Relaxed crystal structures

BaPb3Cl8 (I4/mmm), relaxed in r2SCAN+rVV10:
{"group": "I4/mmm", "cell": {"a": 7.043, "c": 14.073}, "sites": [["Ba", "2a", 0, 0, 0], ["Pb", "2b", 0, 0, 0.5], ["Pb", "4d", 0, 0.5, 0.25], ["Cl", "16m", 0.2443, 0.2443, 0.3724]]}

BaPbCl2F2 (P4mm), relaxed in r2SCAN+rVV10:
{"group": "P4mm", "cell": {"a": 4.237, "c": 7.167}, "sites": [["Ba", "1a", 0, 0, 0.215], ["Pb", "1b", 0.5, 0.5, 0.804], ["F", "2c", 0.5, 0, -0.0014], ["Cl", "1b", 0.5, 0.5, 0.365], ["Cl", "1a", 0, 0, 0.6618]]}

Ba3(CN2)Cl4 (R-3m), relaxed in r2SCAN+rVV10:
{"group": "R-3m", "cell": {"a": 4.822, "c": 40.784}, "sites": [["C", "3a", 0, 0, 0], ["N", "6c", 0, 0, 0.0304], ["Ba", "3b", 0, 0, 0.5], ["Ba", "6c", 0, 0, 0.2777], ["Cl", "6c", 0, 0, 0.4196], ["Cl", "6c", 0, 0, 0.1976]]}

BaPb3Cl8 (Pm-3m), relaxed in r2SCAN+rVV10:
{"group": "Pm-3m", "cell": {"a": 7.041}, "sites": [["Ba", "1a", 0, 0, 0], ["Pb", "3c", 0, 0.5, 0.5], ["Cl", "8g", 0.2552, 0.2552, 0.2552]]}

BaGe2Cl6 (P-3), relaxed in r2SCAN+rVV10:
{"group": "P-3", "cell": {"a": 7.739, "c": 4.986}, "sites": [["Ba", "1a", 0, 0, 0], ["Ge", "2d", "1/3", "2/3", -0.0069], ["Cl", "6g", 0.2994, 0.3968, 0.262]]}

BaPb3Cl8 (Pm), relaxed in r2SCAN+rVV10:
{"group": "Pm", "cell": {"a": 7.651, "b": 4.58, "c": 9.125, "beta": 89.75}, "sites": [["Ba", "1a", 0.253, 0, 0.11], ["Pb", "1a", 0.7365, 0, 0.4002], ["Pb", "1b", 0.7719, 0.5, 0.9002], ["Pb", "1b", 0.2532, 0.5, 0.5999], ["Cl", "1a", 0.1215, 0, 0.4303], ["Cl", "1a", 0.6557, 0, 0.0686], ["Cl", "1b", 0.8363, 0.5, 0.5669], ["Cl", "1b", 0.3732, 0.5, 0.9074], ["Cl", "1a", 0.0187, 0, 0.8245], ["Cl", "1a", 0.5019, 0, 0.641], ["Cl", "1b", 0.9752, 0.5, 0.1601], ["Cl", "1b", 0.4566, 0.5, 0.3246]]}
